Relaxed structures: Fm-3m MgS(100) on Fd-3m Si(110)

3 cells of MgS(100) on 2 of Si(110), with [011] along [1-10]; the film is strained by +4.8% and −1.1% in the plane and −0.9% along its normal. The learned potential PET-MAD placed the film on the substrate, for up to three pairs of terminations. DFT then relaxed up to 6 Å on each side of the interface, with the rest of the substrate held and the rest of the film rigid, and the same atoms of each slab alone.

The interface (4 H, 21 Mg, 21 S and 48 Si atoms), relaxed in r2SCAN+rVV10:
94
Lattice="3.8403 0 0 0 10.862 0 0 0 53.76" pbc="T T F"
H 0.008 2.223 6.734
H 1.932 4.58 6.734
H 0.008 7.654 6.734
H 1.932 10.011 6.734
Si 1.927 0.02 7.95
Si 1.927 5.451 7.95
Si 0.008 1.355 7.951
Si 0.008 6.786 7.951
Si 1.927 4.077 9.849
Si 1.927 9.508 9.849
Si 0.006 2.723 9.85
Si 0.006 8.154 9.85
Si 1.922 0.004 11.764
Si 0.004 1.359 11.763
Si 1.922 5.435 11.764
Si 0.004 6.79 11.763
Si 0 2.716 13.677
Si 1.92 4.073 13.677
Si 0 8.146 13.677
Si 1.92 9.504 13.677
Si 1.92 0 15.598
Si 0 1.358 15.598
Si 1.92 5.431 15.598
Si 0 6.789 15.598
Si 0 2.716 17.518
Si 1.92 4.073 17.518
Si 0 8.146 17.518
Si 1.92 9.504 17.518
Si 1.92 0 19.438
Si 0 1.358 19.438
Si 1.92 5.431 19.438
Si 0 6.789 19.438
Si 0 2.716 21.358
Si 1.92 4.073 21.358
Si 0 8.146 21.358
Si 1.92 9.504 21.358
Si 1.92 0 23.278
Si 0 1.358 23.278
Si 1.92 5.431 23.278
Si 0 6.789 23.278
Si 1.919 9.422 25.125
Si 3.839 2.776 25.195
Si 1.919 4.133 25.224
Si 3.839 8.079 25.259
Si 1.918 0.009 26.904
Si 3.838 1.3 27.023
Si 1.918 5.419 27.211
Si 3.838 6.779 27.299
Si 3.837 2.666 28.898
Si 1.917 9.807 28.927
Si 3.837 8.505 28.968
Si 1.917 3.997 29.054
S 3.836 1.662 31.146
Mg 1.915 10.775 31.301
S 3.837 8.466 31.353
Mg 1.916 3.553 31.614
Mg 1.916 6.8 31.682
S 3.836 5.18 31.852
S 1.915 10.611 33.937
Mg 3.835 1.569 34.121
Mg 3.835 8.763 34.083
S 1.915 3.279 34.182
Mg 3.835 5.188 34.228
S 1.915 7.047 34.239
S 3.835 1.549 36.724
Mg 1.915 3.359 36.724
S 3.835 5.169 36.724
Mg 1.915 6.98 36.724
S 3.835 8.79 36.724
Mg 1.915 10.6 36.724
Mg 3.835 1.549 39.29
S 1.915 3.359 39.29
Mg 3.835 5.169 39.29
S 1.915 6.98 39.29
Mg 3.835 8.79 39.29
S 1.915 10.6 39.29
S 3.835 1.549 41.857
Mg 1.915 3.359 41.857
S 3.835 5.169 41.857
Mg 1.915 6.98 41.857
S 3.835 8.79 41.857
Mg 1.915 10.6 41.857
S 1.915 3.356 44.394
S 1.915 6.976 44.394
S 1.915 10.597 44.394
Mg 3.837 1.548 44.468
Mg 3.837 5.169 44.468
Mg 3.837 8.79 44.468
Mg 1.913 3.358 46.878
Mg 1.913 6.979 46.878
Mg 1.913 10.6 46.878
S 3.834 1.545 47.056
S 3.834 5.166 47.056
S 3.834 8.787 47.056

The strained slab of Fm-3m MgS(100) alone (21 Mg and 21 S atoms), relaxed in r2SCAN+rVV10:
42
Lattice="3.8403 0 0 0 10.862 0 0 0 28.8" pbc="T T F"
S 3.826 1.532 6.62
S 3.826 5.152 6.62
S 3.826 8.773 6.62
Mg 1.905 3.343 6.801
Mg 1.905 6.963 6.801
Mg 1.905 10.584 6.801
Mg 3.827 1.534 9.22
Mg 3.827 5.154 9.22
Mg 3.827 8.775 9.22
S 1.907 3.344 9.283
S 1.907 6.964 9.283
S 1.907 10.585 9.283
S 3.828 1.537 11.833
Mg 1.908 3.347 11.833
S 3.828 5.157 11.833
Mg 1.908 6.968 11.833
S 3.828 8.778 11.833
Mg 1.908 10.588 11.833
Mg 3.828 1.537 14.4
S 1.908 3.347 14.4
Mg 3.828 5.157 14.4
S 1.908 6.968 14.4
Mg 3.828 8.778 14.4
S 1.908 10.588 14.4
S 3.828 1.537 16.967
Mg 1.908 3.347 16.967
S 3.828 5.157 16.967
Mg 1.908 6.968 16.967
S 3.828 8.778 16.967
Mg 1.908 10.588 16.967
S 1.907 3.344 19.504
S 1.907 6.964 19.504
S 1.907 10.585 19.504
Mg 3.83 1.536 19.578
Mg 3.83 5.157 19.578
Mg 3.83 8.778 19.578
Mg 1.906 3.346 21.988
Mg 1.906 6.967 21.988
Mg 1.906 10.588 21.988
S 3.827 1.533 22.165
S 3.827 5.154 22.165
S 3.827 8.775 22.165
